Relaxed crystal structures

Cu3PTe4 (Pmn21), relaxed in r2SCAN+rVV10:
{"group": "Pmn2_1", "cell": {"a": 8.271, "b": 7.125, "c": 6.821}, "sites": [["Cu", "2a", 0, 0.1588, 0], ["Cu", "4b", 0.2472, 0.3255, 0.4923], ["P", "2a", 0, 0.8303, 0.4975], ["Te", "2a", 0, 0.1612, 0.6259], ["Te", "2a", 0, 0.8236, 0.1251], ["Te", "4b", 0.2506, 0.6602, 0.6215]]}
